Relaxed structures: Cmc21 Zn2PN3(100) on Fd-3m Si(110)

3 cells of Zn2PN3(100) on 4 of Si(110), with [010] along [001]; the film is strained by +4.1% and −0.1% in the plane and −0.8% along its normal. The learned potential PET-MAD placed the film on the substrate, for up to three pairs of terminations. DFT then relaxed up to 6 Å on each side of the interface, with the rest of the substrate held and the rest of the film rigid, and the same atoms of each slab alone.

The interface (8 H, 72 N, 24 P, 96 Si and 48 Zn atoms), relaxed in r2SCAN+rVV10:
248
Lattice="0 5.431 0 -15.3612 0 0 0 0 56" pbc="T T F"
H -15.353 2.223 7.604
H -11.513 2.223 7.604
H -7.673 2.223 7.604
H -3.832 2.223 7.604
H -13.43 4.58 7.604
H -9.589 4.58 7.604
H -5.749 4.58 7.604
H -1.909 4.58 7.604
Si -13.434 0.02 8.819
Si -9.593 0.02 8.819
Si -5.753 0.02 8.819
Si -1.913 0.02 8.819
Si -15.353 1.355 8.82
Si -11.513 1.355 8.82
Si -7.672 1.355 8.82
Si -3.832 1.355 8.82
Si -15.355 2.723 10.72
Si -11.515 2.723 10.72
Si -7.675 2.723 10.72
Si -3.834 2.723 10.72
Si -13.434 4.077 10.718
Si -9.594 4.077 10.718
Si -5.754 4.077 10.718
Si -1.913 4.077 10.718
Si -13.439 0.004 12.633
Si -9.598 0.004 12.633
Si -5.758 0.004 12.633
Si -1.918 0.004 12.633
Si -15.357 1.359 12.632
Si -11.517 1.359 12.632
Si -7.677 1.359 12.632
Si -3.836 1.359 12.632
Si -11.521 2.716 14.547
Si -7.681 2.716 14.547
Si -3.84 2.716 14.547
Si 0 2.716 14.547
Si -13.441 4.073 14.547
Si -9.601 4.073 14.547
Si -5.76 4.073 14.547
Si -1.92 4.073 14.547
Si -13.441 0 16.467
Si -9.601 0 16.467
Si -5.76 0 16.467
Si -1.92 0 16.467
Si -11.521 1.358 16.467
Si -7.681 1.358 16.467
Si -3.84 1.358 16.467
Si 0 1.358 16.467
Si -11.521 2.716 18.387
Si -7.681 2.716 18.387
Si -3.84 2.716 18.387
Si 0 2.716 18.387
Si -13.441 4.073 18.387
Si -9.601 4.073 18.387
Si -5.76 4.073 18.387
Si -1.92 4.073 18.387
Si -13.441 0 20.307
Si -9.601 0 20.307
Si -5.76 0 20.307
Si -1.92 0 20.307
Si -11.521 1.358 20.307
Si -7.681 1.358 20.307
Si -3.84 1.358 20.307
Si 0 1.358 20.307
Si -11.521 2.716 22.227
Si -7.681 2.716 22.227
Si -3.84 2.716 22.227
Si 0 2.716 22.227
Si -13.441 4.073 22.227
Si -9.601 4.073 22.227
Si -5.76 4.073 22.227
Si -1.92 4.073 22.227
Si -13.441 0 24.147
Si -9.601 0 24.147
Si -5.76 0 24.147
Si -1.92 0 24.147
Si -11.521 1.358 24.147
Si -7.681 1.358 24.147
Si -3.84 1.358 24.147
Si 0 1.358 24.147
Si -11.525 2.727 26.008
Si -7.638 2.766 25.991
Si -13.483 4.02 25.985
Si -9.599 4.062 26.013
Si -0.062 2.695 26.138
Si -5.699 4.095 26.145
Si -3.818 2.68 26.16
Si -1.948 4.103 26.153
Si -13.471 0.024 27.781
Si -7.649 1.32 27.784
Si -9.595 0.018 27.868
Si -11.539 1.345 27.863
Si -5.739 0.029 28.134
Si -0.016 1.32 28.111
Si -3.835 1.413 28.227
Si -1.92 5.376 28.206
Si -7.721 2.649 29.625
Si -13.454 4.15 29.639
Si -11.574 2.783 29.664
Si -9.585 4.025 29.68
Si -15.114 2.625 30.091
Si -6.027 4.109 30.095
Si -3.938 2.829 30.249
Si -1.81 4.003 30.244
Zn -13.651 0.106 31.443
Zn -7.487 1.218 31.387
Zn -11.347 1.681 31.624
N -14.649 1.849 31.68
N -6.445 4.936 31.732
N -1.657 5.005 31.722
Zn -9.731 5.051 31.71
Zn -1.619 1.528 31.751
N -3.907 1.83 31.789
Zn -4.453 5.375 31.869
N -11.727 5.222 32.127
N -9.268 1.504 32.172
P -14.668 2.618 33.148
P -4.423 2.564 33.211
N -6.094 2.726 33.238
N -1.089 2.833 33.248
N -3.635 4.069 33.231
P -6.935 4.17 33.172
P -1.896 4.3 33.18
N -13.8 4.042 33.264
N -8.623 3.962 33.268
P -9.478 2.479 33.389
N -11.196 2.834 33.399
P -12.041 4.315 33.373
N -14.229 1.713 34.415
N -3.947 1.727 34.499
N -6.502 5.069 34.455
N -1.431 5.142 34.463
Zn -7.057 1.536 34.724
Zn -12.189 1.569 34.714
Zn -1.948 1.604 34.736
N -11.657 5.088 34.74
Zn -14.743 5.243 34.661
N -9.041 1.758 34.762
Zn -9.627 5.281 34.766
Zn -4.533 5.264 34.765
Zn -14.713 2.522 36.249
Zn -4.489 2.541 36.301
Zn -7.063 4.266 36.263
Zn -1.907 4.304 36.283
Zn -9.655 2.583 36.405
Zn -12.215 4.263 36.398
N -6.491 2.349 36.482
N -11.672 2.362 36.497
N -1.393 2.364 36.48
N -14.248 4.47 36.472
N -9.057 4.47 36.503
N -3.943 4.471 36.481
N -11.262 0.046 37.829
N -6.142 0.046 37.829
N -1.021 0.046 37.829
N -13.824 1.352 37.828
N -8.704 1.352 37.828
N -3.583 1.352 37.828
P -12.053 1.559 37.828
P -6.932 1.559 37.828
P -1.812 1.559 37.828
P -14.613 5.27 37.829
P -9.493 5.27 37.829
P -4.373 5.27 37.829
N -11.626 2.349 39.168
N -6.505 2.349 39.168
N -1.385 2.349 39.168
N -14.187 4.479 39.169
N -9.066 4.479 39.169
N -3.946 4.479 39.169
Zn -14.714 2.554 39.345
Zn -9.594 2.554 39.345
Zn -4.473 2.554 39.345
Zn -12.157 4.273 39.344
Zn -7.037 4.273 39.344
Zn -1.916 4.273 39.344
Zn -12.158 1.558 40.927
Zn -7.037 1.558 40.927
Zn -1.917 1.558 40.927
Zn -14.717 5.27 40.928
Zn -9.596 5.27 40.928
Zn -4.476 5.27 40.928
N -14.187 1.763 41.105
N -9.066 1.763 41.105
N -3.946 1.763 41.105
N -11.627 5.065 41.104
N -6.507 5.065 41.104
N -1.387 5.065 41.104
P -14.613 2.555 42.444
P -9.493 2.555 42.444
P -4.373 2.555 42.444
N -11.262 2.761 42.445
N -6.142 2.761 42.445
N -1.021 2.761 42.445
N -13.824 4.067 42.444
N -8.704 4.067 42.444
N -3.583 4.067 42.444
P -12.053 4.274 42.444
P -6.932 4.274 42.444
P -1.812 4.274 42.444
N -14.187 1.764 43.784
N -9.066 1.764 43.784
N -3.946 1.764 43.784
N -11.626 5.065 43.783
N -6.505 5.065 43.783
N -1.385 5.065 43.783
Zn -12.166 1.556 43.971
Zn -7.046 1.556 43.971
Zn -1.925 1.556 43.971
Zn -14.725 5.271 43.971
Zn -9.604 5.271 43.971
Zn -4.484 5.271 43.971
Zn -14.734 2.559 45.517
Zn -9.614 2.559 45.517
Zn -4.494 2.559 45.517
Zn -12.175 4.269 45.515
Zn -7.055 4.269 45.515
Zn -1.934 4.269 45.515
N -11.636 2.34 45.723
N -6.516 2.34 45.723
N -1.396 2.34 45.723
N -14.196 4.489 45.724
N -9.076 4.489 45.724
N -3.956 4.489 45.724
N -11.247 0.043 47.097
N -6.127 0.043 47.097
N -1.006 0.043 47.097
N -13.807 1.356 47.097
N -8.687 1.356 47.097
N -3.567 1.356 47.097
P -12.036 1.571 47.106
P -6.916 1.571 47.106
P -1.795 1.571 47.106
P -14.597 5.259 47.106
P -9.476 5.259 47.106
P -4.356 5.259 47.106
Zn -14.825 2.66 48.335
Zn -9.704 2.66 48.335
Zn -4.584 2.66 48.335
Zn -12.266 4.167 48.331
Zn -7.146 4.167 48.331
Zn -2.026 4.167 48.331
N -11.606 2.359 48.436
N -6.485 2.359 48.436
N -1.365 2.359 48.436
N -14.168 4.469 48.434
N -9.047 4.469 48.434
N -3.927 4.469 48.434

The strained slab of Cmc21 Zn2PN3(100) alone (72 N, 24 P and 48 Zn atoms), relaxed in r2SCAN+rVV10:
144
Lattice="0 5.431 0 -15.3612 0 0 0 0 30.24" pbc="T T F"
N -14.171 1.741 6.824
N -9.05 1.741 6.824
N -3.93 1.741 6.824
N -11.611 5.066 6.824
N -6.49 5.065 6.824
N -1.37 5.065 6.824
Zn -12.26 1.454 6.916
Zn -7.14 1.453 6.916
Zn -2.019 1.453 6.916
Zn -14.82 5.354 6.916
Zn -9.7 5.354 6.916
Zn -4.58 5.354 6.916
P -14.598 2.535 8.149
P -9.478 2.535 8.149
P -4.358 2.534 8.149
P -1.798 4.273 8.15
N -11.244 2.752 8.165
N -6.124 2.751 8.165
N -1.003 2.751 8.165
N -13.805 4.057 8.166
N -8.684 4.057 8.166
N -3.564 4.056 8.166
P -12.039 4.273 8.15
P -6.918 4.273 8.15
N -14.203 1.764 9.537
N -9.083 1.765 9.537
N -3.962 1.764 9.537
N -11.643 5.044 9.538
N -6.522 5.044 9.538
N -1.402 5.044 9.537
Zn -12.181 1.544 9.734
Zn -7.061 1.544 9.734
Zn -1.941 1.543 9.734
Zn -14.741 5.265 9.735
Zn -9.621 5.265 9.735
Zn -4.5 5.264 9.734
Zn -14.738 2.544 11.289
Zn -9.618 2.544 11.289
Zn -4.497 2.544 11.289
Zn -12.178 4.265 11.29
Zn -7.058 4.265 11.29
Zn -1.937 4.265 11.29
N -11.639 2.345 11.469
N -6.518 2.345 11.469
N -1.398 2.345 11.468
N -14.199 4.463 11.469
N -9.078 4.463 11.469
N -3.958 4.463 11.469
N -11.262 0.036 12.812
N -6.141 0.036 12.812
N -1.021 0.036 12.812
N -13.823 1.342 12.811
N -8.703 1.342 12.811
N -3.583 1.342 12.811
P -12.052 1.549 12.811
P -6.932 1.549 12.811
P -1.811 1.549 12.811
P -14.613 5.26 12.812
P -9.492 5.26 12.812
P -4.372 5.26 12.812
N -11.625 2.339 14.151
N -6.505 2.339 14.151
N -1.384 2.339 14.151
N -14.186 4.469 14.152
N -9.066 4.469 14.152
N -3.946 4.469 14.152
Zn -14.714 2.545 14.328
Zn -9.593 2.545 14.328
Zn -4.473 2.545 14.328
Zn -12.156 4.263 14.327
Zn -7.036 4.263 14.327
Zn -1.916 4.263 14.327
Zn -12.157 1.548 15.91
Zn -7.037 1.548 15.91
Zn -1.916 1.548 15.91
Zn -14.716 5.26 15.911
Zn -9.596 5.26 15.911
Zn -4.475 5.26 15.911
N -14.186 1.753 16.088
N -9.066 1.753 16.088
N -3.945 1.753 16.088
N -11.627 5.055 16.087
N -6.507 5.055 16.087
N -1.386 5.055 16.087
P -14.613 2.545 17.428
P -9.492 2.545 17.428
P -4.372 2.545 17.428
N -11.262 2.751 17.428
N -6.141 2.751 17.428
N -1.021 2.751 17.428
N -13.823 4.057 17.427
N -8.703 4.057 17.427
N -3.583 4.057 17.427
P -12.052 4.264 17.427
P -6.932 4.264 17.427
P -1.811 4.264 17.427
N -14.186 1.754 18.767
N -9.066 1.754 18.767
N -3.946 1.754 18.767
N -11.625 5.055 18.767
N -6.505 5.055 18.767
N -1.384 5.055 18.767
Zn -12.166 1.546 18.954
Zn -7.045 1.546 18.954
Zn -1.925 1.546 18.954
Zn -14.724 5.261 18.955
Zn -9.604 5.261 18.955
Zn -4.483 5.261 18.955
Zn -14.734 2.549 20.5
Zn -9.613 2.549 20.5
Zn -4.493 2.549 20.5
Zn -12.175 4.259 20.498
Zn -7.054 4.259 20.498
Zn -1.934 4.259 20.498
N -11.636 2.33 20.706
N -6.516 2.33 20.706
N -1.395 2.33 20.706
N -14.196 4.479 20.707
N -9.075 4.479 20.707
N -3.955 4.479 20.707
N -11.246 0.033 22.08
N -6.126 0.033 22.08
N -1.006 0.033 22.08
N -13.807 1.346 22.08
N -8.687 1.346 22.08
N -3.566 1.346 22.08
P -12.036 1.561 22.089
P -6.915 1.561 22.089
P -1.795 1.561 22.089
P -14.596 5.249 22.089
P -9.476 5.249 22.089
P -4.356 5.249 22.089
Zn -14.824 2.65 23.318
Zn -9.704 2.65 23.318
Zn -4.583 2.65 23.318
Zn -12.266 4.157 23.314
Zn -7.146 4.157 23.314
Zn -2.025 4.157 23.314
N -11.605 2.349 23.419
N -6.485 2.349 23.419
N -1.364 2.349 23.419
N -14.167 4.459 23.418
N -9.047 4.459 23.418
N -3.926 4.459 23.418
